Relaxed structures from a DFT study of gaseous TiCl(NH2)3; name: triamidochlorotitanium

They can include metastable forms and fragments. An ion may have rearranged or come apart. Learned potentials proposed many of the starting structures.

The neutral form of TiCl(NH2)3 (1 Cl, 6 H, 3 N and 1 Ti atoms, singlet), relaxed in ωB97X-D3(BJ):
11
pbc="F F F"
Ti -0.055 0.411 -0.162
Cl -0.329 2.477 -0.979
N 1.312 -0.507 -1.051
H 1.233 -1.421 -1.474
H 2.198 -0.077 -1.288
N 0.386 0.442 1.656
H -0.075 1.05 2.321
H 1.18 -0.016 2.079
N -1.609 -0.617 -0.335
H -2.173 -0.621 -1.176
H -2.07 -1.121 0.408

The cation of TiCl(NH2)3 (1 Cl, 6 H, 3 N and 1 Ti atoms, charge +1, doublet), relaxed in ωB97X-D3(BJ):
11
pbc="F F F"
Ti -0.529 0.083 0.192
Cl -2.661 0.262 -0.087
N 0.09 -1.581 0.69
H -0.456 -2.436 0.616
H 0.977 -1.779 1.145
N 0.318 1.46 1.048
H 1.22 1.415 1.513
H -0.109 2.368 1.21
N 0.241 0.084 -1.743
H 1.199 0.313 -2.012
H -0.29 -0.188 -2.572

The anion of TiCl(NH2)3 (1 Cl, 6 H, 3 N and 1 Ti atoms, charge -1, doublet), relaxed in ωB97X-D3(BJ):
11
pbc="F F F"
Ti -0.03 0.419 -0.065
Cl -0.221 2.727 -0.648
N 1.511 -0.285 -1.09
H 1.77 0.036 -2.015
H 1.956 -1.18 -0.93
N 0.329 0.06 1.836
H 1.243 0.103 2.27
H -0.375 0.057 2.563
N -1.77 -0.426 -0.486
H -2.363 -0.164 -1.263
H -2.049 -1.347 -0.171
